Relaxed structures: P63/mmc MoSe2(0001) on P43212 SiO2(100)

14 cells of MoSe2(0001) on 2 of SiO2(100), with [5-4-10] along [001]; the film is strained by −0.9% and −1.8% in the plane and +1.0% along its normal. The learned potential PET-MAD placed the film on the substrate, for up to three pairs of terminations. DFT then relaxed up to 6 Å on each side of the interface, with the rest of the substrate held and the rest of the film rigid, and the same atoms of each slab alone.

The interface (Mo56O120Se112Si60), relaxed in r2SCAN+rVV10:
348
Lattice="0 8.595 0 -15.0357 0 0 0 0 60.48" pbc="T T F"
O -12.672 1.646 7.406
O -5.154 1.646 7.406
O -14.692 5.317 8.695
O -7.174 5.317 8.695
Si -12.381 2.179 8.817
Si -4.863 2.179 8.817
O -11.05 3.268 8.925
O -3.533 3.268 8.925
O -13.544 2.935 9.688
O -6.026 2.935 9.688
Si -14.549 4.215 9.74
Si -7.031 4.215 9.74
Si -9.966 3.917 9.801
Si -2.448 3.917 9.801
O -11.861 1.035 9.943
O -4.343 1.035 9.943
O -8.521 3.356 9.968
O -1.003 3.356 9.968
O -10.403 5.143 10.692
O -2.885 5.143 10.692
O -14.017 8.228 10.849
O -6.5 8.228 10.849
Si -12.452 0.151 11.117
Si -4.934 0.151 11.117
O -14.286 4.811 11.273
O -6.768 4.811 11.273
O -8.956 7.23 11.316
O -1.438 7.23 11.316
O -11.61 7.381 11.29
O -4.092 7.381 11.29
Si -7.95 8.416 11.359
Si -0.432 8.416 11.359
Si -10.375 6.444 11.634
Si -2.857 6.444 11.634
O -8.445 1.172 11.959
O -0.928 1.172 11.959
O -12.498 0.893 12.554
O -4.981 0.893 12.554
Si -14.186 4.33 12.768
Si -6.668 4.33 12.768
O -10.428 2.448 13.082
O -2.91 2.448 13.082
O -12.861 3.454 13.113
O -5.343 3.454 13.113
Si -8.853 2.169 13.224
Si -1.335 2.169 13.224
O -8.015 3.517 13.196
O -0.497 3.517 13.196
O -10.364 6.048 13.184
O -2.846 6.048 13.184
Si -11.994 2.141 13.441
Si -4.476 2.141 13.441
O -14.133 5.67 13.659
O -6.615 5.67 13.659
O -8.46 1.347 14.53
O -0.942 1.347 14.53
Si -10.635 6.446 14.735
Si -3.117 6.446 14.735
O -12.157 1.724 14.983
O -4.639 1.724 14.983
Si -13.717 6.456 14.994
Si -6.199 6.456 14.994
O -12.167 6.871 14.974
O -4.649 6.871 14.974
O -14.6 7.793 15.036
O -7.082 7.793 15.036
O -9.73 7.718 15.118
O -2.212 7.718 15.118
Si -8.418 0.01 15.412
Si -0.9 0.01 15.412
O -10.253 5.174 15.64
O -2.735 5.174 15.64
O -14.011 5.569 16.306
O -6.494 5.569 16.306
Si -12.177 2.139 16.534
Si -4.659 2.139 16.534
O -13.489 3.026 16.828
O -5.971 3.026 16.828
O -10.841 2.951 16.91
O -3.323 2.951 16.91
O -8.398 0.425 16.963
O -0.88 0.425 16.963
O -8.408 3.872 16.972
O -0.89 3.872 16.972
Si -9.958 4.288 16.952
Si -2.44 4.288 16.952
Si -14.394 4.298 17.211
Si -6.876 4.298 17.211
O -12.219 0.802 17.416
O -4.701 0.802 17.416
O -10.334 5.1 18.288
O -2.817 5.1 18.288
Si -8.159 0 18.494
Si -0.642 0 18.494
O -14.155 4.723 18.742
O -6.638 4.723 18.742
O -14.146 8.17 18.733
O -6.628 8.17 18.733
O -11.713 7.248 18.795
O -4.195 7.248 18.795
Si -12.596 8.585 18.753
Si -5.078 8.585 18.753
O -9.065 7.323 18.877
O -1.547 7.323 18.877
Si -10.376 6.437 19.171
Si -2.858 6.437 19.171
O -8.542 1.272 19.399
O -1.024 1.272 19.399
O -12.301 0.877 20.065
O -4.783 0.877 20.065
Si -14.135 4.307 20.292
Si -6.617 4.307 20.292
O -12.823 3.421 20.587
O -5.306 3.421 20.587
Si -8.837 2.158 20.711
Si -1.319 2.158 20.711
O -10.387 2.574 20.731
O -2.869 2.574 20.731
O -7.954 3.495 20.669
O -0.436 3.495 20.669
O -10.396 6.021 20.722
O -2.878 6.021 20.722
Si -11.918 2.149 20.97
Si -4.401 2.149 20.97
O -14.093 5.644 21.175
O -6.575 5.644 21.175
O -8.455 1.363 22.039
O -0.839 1.389 22.047
Si -10.556 6.405 22.283
Si -3.043 6.507 22.268
O -2.153 7.841 22.426
O -12.158 1.744 22.506
O -4.623 1.781 22.548
Si -6.193 6.494 22.472
O -4.627 6.774 22.47
O -14.529 7.734 22.518
O -7.045 7.832 22.463
Si -13.696 6.354 22.57
O -12.113 6.665 22.634
O -9.687 7.715 22.651
Si -0.8 0.006 22.881
Si -8.377 0.038 22.964
O -9.986 5.087 23.029
O -2.469 5.342 23.227
O -14.152 5.269 23.692
O -6.645 5.519 23.732
Si -14.697 3.746 23.829
Si -12.167 2.079 24.09
Si -4.737 2.258 24.096
O -6.226 2.964 24.246
Si -7.176 4.184 24.335
O -8.179 0.548 24.443
O -10.953 3.076 24.43
O -3.653 3.38 24.437
O -0.703 0.366 24.454
O -13.581 2.783 24.49
Si -10.164 4.462 24.52
Si -2.471 4.455 24.589
O -1.036 3.71 24.698
O -3.565 7.467 24.74
O -12.007 0.717 24.904
O -8.598 4.041 24.928
O -4.682 1.131 25.211
O -13.773 7.281 25.204
O -10.803 5.538 25.472
O -6.294 7.64 25.494
Si -4.795 8.165 25.653
Si -0.015 8.201 25.734
O -2.698 5.334 25.931
O -8.925 7.264 25.946
Si -7.777 8.439 25.916
Si -12.686 8.298 25.974
Si -2.788 6.948 26.111
O -1.284 7.473 26.429
O -14.014 0.474 26.684
Si -10.211 6.553 26.674
O -11.511 7.617 26.794
O -3.978 7.642 27.022
O -7.545 0.836 27.068
O -9.859 5.757 27.948
Se -3.619 0.241 29.887
Se -0.395 0.842 29.877
Se -12.199 1.46 29.889
Se -8.992 2.066 29.865
Se -5.771 2.682 29.866
Se -2.545 3.297 29.873
Se -14.347 3.906 29.881
Se -11.151 4.509 29.892
Se -7.908 5.132 29.874
Se -4.7 5.749 29.874
Se -1.473 6.367 29.873
Se -13.276 6.978 29.872
Se -10.059 7.616 29.9
Se -6.838 8.202 29.856
Mo -13.642 0.227 31.548
Mo -7.2 1.449 31.532
Mo -3.979 2.077 31.55
Mo -0.756 2.687 31.548
Mo -9.348 3.914 31.546
Mo -2.905 5.141 31.544
Mo -14.717 5.756 31.544
Mo -11.488 6.364 31.549
Mo -8.268 6.981 31.542
Mo -5.052 7.599 31.544
Mo -1.83 8.213 31.548
Mo -10.414 0.86 31.575
Mo -12.576 3.292 31.578
Mo -6.121 4.522 31.554
Se -3.619 0.229 33.218
Se -0.396 0.84 33.216
Se -12.214 1.445 33.238
Se -8.97 2.075 33.224
Se -5.771 2.673 33.215
Se -2.545 3.299 33.218
Se -14.37 3.916 33.227
Se -11.13 4.524 33.228
Se -7.911 5.139 33.216
Se -4.689 5.754 33.217
Se -1.47 6.366 33.213
Se -13.282 6.976 33.215
Se -10.053 7.591 33.223
Se -6.837 8.208 33.213
Se -13.606 0.213 36.45
Se -10.384 0.827 36.45
Se -7.162 1.441 36.45
Se -3.941 2.055 36.45
Se -0.719 2.669 36.45
Se -12.532 3.283 36.45
Se -9.31 3.897 36.45
Se -6.088 4.511 36.45
Se -2.867 5.125 36.45
Se -14.68 5.739 36.45
Se -11.458 6.353 36.45
Se -8.236 6.967 36.45
Se -5.014 7.581 36.45
Se -1.793 8.194 36.45
Mo -3.581 0.21 38.125
Mo -0.359 0.824 38.125
Mo -12.173 1.438 38.125
Mo -8.951 2.052 38.125
Mo -5.729 2.666 38.125
Mo -2.507 3.28 38.125
Mo -14.32 3.893 38.125
Mo -11.099 4.507 38.125
Mo -7.877 5.121 38.125
Mo -4.655 5.735 38.125
Mo -1.433 6.349 38.125
Mo -13.246 6.963 38.125
Mo -10.025 7.577 38.125
Mo -6.803 8.191 38.125
Se -13.606 0.214 39.8
Se -10.384 0.828 39.8
Se -7.162 1.441 39.8
Se -3.94 2.055 39.8
Se -0.718 2.669 39.8
Se -12.532 3.283 39.8
Se -9.31 3.897 39.8
Se -6.088 4.511 39.8
Se -2.866 5.125 39.8
Se -14.68 5.739 39.8
Se -11.458 6.353 39.8
Se -8.236 6.967 39.8
Se -5.014 7.581 39.8
Se -1.792 8.195 39.8
Se -3.579 0.209 43.084
Se -0.357 0.823 43.084
Se -12.17 1.437 43.084
Se -8.948 2.051 43.084
Se -5.726 2.665 43.084
Se -2.505 3.279 43.084
Se -14.318 3.893 43.084
Se -11.097 4.507 43.084
Se -7.875 5.121 43.084
Se -4.653 5.734 43.084
Se -1.431 6.348 43.084
Se -13.244 6.962 43.084
Se -10.023 7.576 43.084
Se -6.801 8.19 43.084
Mo -13.604 0.213 44.758
Mo -10.382 0.827 44.758
Mo -7.16 1.441 44.758
Mo -3.938 2.054 44.758
Mo -0.716 2.668 44.758
Mo -12.53 3.282 44.758
Mo -9.308 3.896 44.758
Mo -6.086 4.51 44.758
Mo -2.864 5.124 44.758
Mo -14.678 5.738 44.758
Mo -11.456 6.352 44.758
Mo -8.234 6.966 44.758
Mo -5.012 7.58 44.758
Mo -1.79 8.194 44.758
Se -3.578 0.209 46.433
Se -0.356 0.823 46.433
Se -12.17 1.437 46.433
Se -8.948 2.051 46.433
Se -5.726 2.665 46.433
Se -2.504 3.279 46.433
Se -14.318 3.892 46.433
Se -11.096 4.506 46.433
Se -7.874 5.12 46.433
Se -4.652 5.734 46.433
Se -1.43 6.348 46.433
Se -13.244 6.962 46.433
Se -10.022 7.576 46.433
Se -6.8 8.19 46.433
Se -13.601 0.206 49.711
Se -10.379 0.82 49.711
Se -7.157 1.434 49.711
Se -3.935 2.048 49.711
Se -0.713 2.662 49.711
Se -12.527 3.276 49.711
Se -9.305 3.89 49.711
Se -6.083 4.504 49.711
Se -2.861 5.118 49.711
Se -14.675 5.732 49.711
Se -11.453 6.346 49.711
Se -8.231 6.96 49.711
Se -5.009 7.574 49.711
Se -1.787 8.187 49.711
Mo -3.574 0.203 51.375
Mo -0.352 0.817 51.375
Mo -12.166 1.431 51.375
Mo -8.944 2.045 51.375
Mo -5.722 2.659 51.375
Mo -2.5 3.273 51.375
Mo -14.314 3.887 51.375
Mo -11.092 4.501 51.375
Mo -7.87 5.115 51.375
Mo -4.648 5.729 51.375
Mo -1.427 6.343 51.375
Mo -13.24 6.956 51.375
Mo -10.018 7.57 51.375
Mo -6.796 8.184 51.375
Se -13.598 0.207 53.045
Se -10.376 0.821 53.045
Se -7.154 1.435 53.045
Se -3.932 2.049 53.045
Se -0.71 2.663 53.045
Se -12.524 3.277 53.045
Se -9.302 3.891 53.045
Se -6.08 4.505 53.045
Se -2.858 5.119 53.045
Se -14.672 5.733 53.045
Se -11.45 6.347 53.045
Se -8.228 6.961 53.045
Se -5.006 7.574 53.045
Se -1.784 8.188 53.045
